Relaxed structures: Ti3Co5

One point defect at a time was put into Ti3Co5: Ti vacancy (10-fold site); H interstitial. The perfect cell has 32 atoms. Its lattice was held, and the atoms relaxed.

Ti3Co5 (Pbam), spin-polarized, relaxed in r2SCAN:
{"group": "Pbam", "cell": {"a": 4.972, "b": 9.74, "c": 4.112}, "sites": [["Co", "2c", 0, 0.5, 0], ["Co", "4g", 0.1384, 0.7482, 0], ["Co", "4h", 0.1663, 0.109, 0.5], ["Ti", "2a", 0, 0, 0], ["Ti", "4h", 0.1499, 0.3604, 0.5]]}

Ti3Co5 (Pbam), spin-polarized, relaxed in PBEsol:
{"group": "Pbam", "cell": {"a": 4.991, "b": 9.753, "c": 3.863}, "sites": [["Co", "2c", 0, 0.5, 0], ["Co", "4g", 0.1009, 0.7515, 0], ["Co", "4h", 0.1796, 0.1092, 0.5], ["Ti", "2a", 0, 0, 0], ["Ti", "4h", 0.1579, 0.3553, 0.5]]}

A neutral Ti vacancy (10-fold site) in Ti3Co5 (Pbam), 32-atom cell, spin-polarized, relaxed in r2SCAN (doubtful):
31
Lattice="-4.9716 0 -4.1123 4.9716 0 -4.1123 0 -9.7402 0" pbc="T T T"
Co 0.719 -8.541 -6.168
Ti -1.835 -8.178 -6.168
Co 0.522 -6.154 -6.168
Co 1.627 -3.859 -6.168
Ti -0.772 -3.475 -6.168
Ti 1.689 -1.367 -6.168
Co -0.882 -1.01 -6.168
Co 1.619 -7.299 -4.205
Ti -2.493 -4.975 -4.205
Co -2.535 -9.69 -4.129
Ti -0.067 -9.729 -4.129
Co 2.437 -9.69 -4.096
Ti 4.905 -9.729 -4.095
Co -0.799 -7.265 -4.097
Co 4.172 -7.265 -4.128
Co -0.008 -4.897 -4.117
Co 4.964 -4.897 -4.107
Co -4.373 -2.459 -4.092
Co 0.598 -2.459 -4.133
Co -1.9 -2.439 -4.117
Co 3.072 -2.439 -4.107
Co -3.352 -7.299 -4.019
Ti 2.479 -4.975 -4.02
Co 0.782 -8.657 -2.056
Ti -1.784 -8.387 -2.056
Ti 0.598 -6.251 -2.056
Co -1.802 -5.934 -2.056
Co 1.586 -3.807 -2.056
Ti -0.853 -3.528 -2.056
Ti 1.705 -1.337 -2.056
Co -0.861 -1.053 -2.056

A neutral Ti vacancy (10-fold site) in Ti3Co5 (Pbam), 32-atom cell, spin-polarized, relaxed in PBEsol:
31
Lattice="-4.9906 0 -3.8627 4.9906 0 -3.8627 0 -9.753 0" pbc="T T T"
Co 0.636 -8.497 -5.794
Ti -1.886 -8.038 -5.794
Co 0.227 -6.116 -5.794
Co 1.649 -3.888 -5.794
Ti -0.775 -3.374 -5.794
Ti 1.645 -1.419 -5.794
Co -0.978 -1.003 -5.794
Ti -2.085 -5.234 -4.157
Ti -0.123 -9.742 -3.879
Co -2.607 -9.645 -3.892
Co 4.305 -7.306 -3.903
Co 1.692 -7.219 -3.946
Co 0.396 -4.895 -3.878
Co -4.564 -2.482 -3.87
Co 0.426 -2.482 -3.855
Co -2.108 -2.44 -3.875
Co 2.882 -2.44 -3.85
Ti 4.867 -9.742 -3.846
Co 2.384 -9.645 -3.833
Co -0.686 -7.306 -3.822
Co -3.299 -7.219 -3.78
Co -4.594 -4.895 -3.847
Ti 2.906 -5.234 -3.568
Co 0.758 -8.652 -1.931
Ti -1.895 -8.374 -1.931
Ti 0.577 -6.227 -1.931
Co -1.933 -5.973 -1.931
Co 1.62 -3.784 -1.931
Ti -0.891 -3.534 -1.931
Ti 1.635 -1.38 -1.931
Co -0.969 -1.086 -1.931

A neutral H interstitial in Ti3Co5 (Pbam), 32-atom cell, spin-polarized, relaxed in r2SCAN (doubtful):
33
Lattice="-4.9716 0 -4.1123 4.9716 0 -4.1123 0 -9.7402 0" pbc="T T T"
Co 0.854 -8.746 -6.21
Ti -1.673 -8.436 -6.187
Ti 0.72 -6.299 -6.214
Co -1.687 -5.987 -6.2
Co 1.643 -3.848 -6.195
Ti -0.761 -3.573 -6.206
Ti 1.778 -1.403 -6.2
Co -0.791 -1.128 -6.197
H 2.913 -6.771 -5.029
Co -0.67 -7.359 -4.157
Ti -2.507 -4.888 -4.164
Co -0.01 -4.925 -4.154
Ti 2.482 -4.927 -4.16
Co -4.273 -2.504 -4.152
Co -1.798 -2.459 -4.159
Co -3.153 -7.371 -4.143
Co 1.728 -7.427 -4.065
Co 4.34 -7.363 -4.11
Co 0.698 -2.505 -4.148
Co 3.178 -2.485 -4.142
Ti 0.035 -0.056 -4.14
Co 2.52 -0.062 -4.143
Co -2.45 -0.041 -4.137
Co -1.624 -5.898 -2.199
Co 0.872 -8.719 -2.071
Ti -1.712 -8.419 -2.101
Ti 0.732 -6.252 -2.077
Co 1.659 -3.859 -2.124
Ti -0.742 -3.519 -2.104
Ti 1.762 -1.415 -2.09
Co -0.802 -1.084 -2.089
Co -0.013 -4.9 -0.039
Ti 0.026 -0.065 -0.031

A neutral H interstitial in Ti3Co5 (Pbam), 32-atom cell, spin-polarized, relaxed in PBEsol:
33
Lattice="-4.9906 0 -3.8627 4.9906 0 -3.8627 0 -9.753 0" pbc="T T T"
Co 0.907 -8.737 -5.847
Ti -1.703 -8.409 -5.815
Ti 0.782 -6.329 -5.843
Co -1.602 -5.994 -5.815
Co 1.598 -3.862 -5.822
Ti -0.784 -3.513 -5.832
Ti 1.709 -1.464 -5.829
Co -0.9 -1.118 -5.815
H 3.218 -6.748 -4.538
Co -0.5 -7.382 -3.895
Co 4.553 -7.41 -3.855
Co -2.976 -7.338 -3.896
Ti -2.533 -4.866 -3.925
Co 0.006 -4.928 -3.911
Ti 2.495 -4.926 -3.904
Co -4.471 -2.468 -3.903
Co -1.981 -2.497 -3.906
Co 0.509 -2.458 -3.905
Co 3.01 -2.522 -3.903
Co -2.501 -0.051 -3.892
Co 2.499 -0.065 -3.9
Ti 0.014 -0.038 -3.9
Co 1.932 -7.407 -3.847
Co -1.577 -5.944 -2.081
Ti -1.7 -8.412 -1.979
Ti 0.802 -6.335 -1.955
Co 1.595 -3.857 -2.007
Ti -0.788 -3.501 -1.983
Ti 1.708 -1.461 -1.972
Co -0.901 -1.108 -1.981
Co 0.893 -8.744 -1.94
Co -0.013 -4.9 -0.047
Ti -0.014 -0.091 -0.03
